Relaxed crystal structures

CaHg2Sb (Cmcm), relaxed in r2SCAN+rVV10:
{"group": "Cmcm", "cell": {"a": 6.326, "b": 12.664, "c": 5.078}, "sites": [["Ca", "4c", 0, 0.1901, 0.25], ["Hg", "8g", 0.2328, 0.9234, 0.25], ["Sb", "4c", 0, 0.6422, 0.25]]}

La2SbAs (R-3m), relaxed in r2SCAN+rVV10:
{"group": "R-3m", "cell": {"a": 4.482, "c": 22.099}, "sites": [["As", "3a", 0, 0, 0], ["Sb", "3b", 0, 0, 0.5], ["La", "6c", 0, 0, 0.2549]]}

La2SbAs (R-3m), relaxed in r2SCAN:
{"group": "R-3m", "cell": {"a": 4.502, "c": 22.193}, "sites": [["As", "3a", 0, 0, 0], ["Sb", "3b", 0, 0, 0.5], ["La", "6c", 0, 0, 0.2548]]}

Y2SbAs (R-3m), relaxed in r2SCAN+rVV10:
{"group": "R-3m", "cell": {"a": 4.222, "c": 20.901}, "sites": [["As", "3a", 0, 0, 0], ["Sb", "3b", 0, 0, 0.5], ["Y", "6c", 0, 0, 0.2556]]}

Sc2SbAs (R-3m), relaxed in r2SCAN+rVV10:
{"group": "R-3m", "cell": {"a": 3.977, "c": 19.812}, "sites": [["As", "3a", 0, 0, 0], ["Sb", "3b", 0, 0, 0.5], ["Sc", "6c", 0, 0, 0.2569]]}

Y2SbAs (P63/mmc), relaxed in r2SCAN+rVV10:
{"group": "P6_3/mmc", "cell": {"a": 4.216, "c": 14.153}, "sites": [["As", "2a", 0, 0, 0], ["Sb", "2d", "1/3", "2/3", 0.75], ["Y", "4f", "1/3", "2/3", 0.1143]]}

Y2SbAs (Fd-3m), relaxed in r2SCAN+rVV10:
{"group": "Fd-3m", "origin": 2, "cell": {"a": 11.986}, "sites": [["Sb", "16c", 0, 0, 0], ["As", "16d", 0.5, 0.5, 0.5], ["Y", "32e", 0.2555, 0.2555, 0.2555]]}

Y2SbAs (I41/amd), relaxed in r2SCAN+rVV10:
{"group": "I4_1/amd", "origin": 1, "cell": {"a": 6.015, "c": 11.959}, "sites": [["As", "4a", 0, 0, 0], ["Sb", "4b", 0, 0, 0.5], ["Y", "8e", 0, 0, 0.2414]]}
